Relaxed crystal structures

CoPdP (P4/nmm), relaxed in r2SCAN:
{"group": "P4/nmm", "origin": 2, "cell": {"a": 3.584, "c": 5.801}, "sites": [["Co", "2a", 0.75, 0.25, 0], ["Pd", "2c", 0.25, 0.25, 0.3809], ["P", "2c", 0.25, 0.25, 0.7806]]}

CoPdAs (P4/nmm), relaxed in r2SCAN:
{"group": "P4/nmm", "origin": 2, "cell": {"a": 3.682, "c": 6.063}, "sites": [["Co", "2a", 0.75, 0.25, 0], ["Pd", "2c", 0.25, 0.25, 0.3675], ["As", "2c", 0.25, 0.25, 0.7713]]}

CoNiP (P4/nmm), relaxed in r2SCAN:
{"group": "P4/nmm", "origin": 2, "cell": {"a": 3.449, "c": 5.521}, "sites": [["Co", "2a", 0.75, 0.25, 0], ["Ni", "2c", 0.25, 0.25, 0.3687], ["P", "2c", 0.25, 0.25, 0.7548]]}

CoNiP (F-43m), relaxed in r2SCAN:
{"group": "F-43m", "cell": {"a": 5.161}, "sites": [["P", "4a", 0, 0, 0], ["Co", "4c", 0.25, 0.25, 0.25], ["Ni", "4d", 0.75, 0.75, 0.75]]}

CoBeAl (I4mm), relaxed in r2SCAN:
{"group": "I4mm", "cell": {"a": 2.791, "c": 8.024}, "sites": [["Co", "2a", 0, 0, 0], ["Al", "2a", 0, 0, 0.3216], ["Be", "2a", 0, 0, 0.63]]}

MgCoGa (P4/nmm), relaxed in r2SCAN:
{"group": "P4/nmm", "origin": 2, "cell": {"a": 3.967, "c": 6.002}, "sites": [["Co", "2a", 0.75, 0.25, 0], ["Mg", "2c", 0.25, 0.25, 0.3077], ["Ga", "2c", 0.25, 0.25, 0.786]]}

LaCoGe (P4/nmm), relaxed in PBEsol:
{"group": "P4/nmm", "origin": 2, "cell": {"a": 4.126, "c": 6.991}, "sites": [["Co", "2a", 0.75, 0.25, 0], ["La", "2c", 0.25, 0.25, 0.31], ["Ge", "2c", 0.25, 0.25, 0.8252]]}
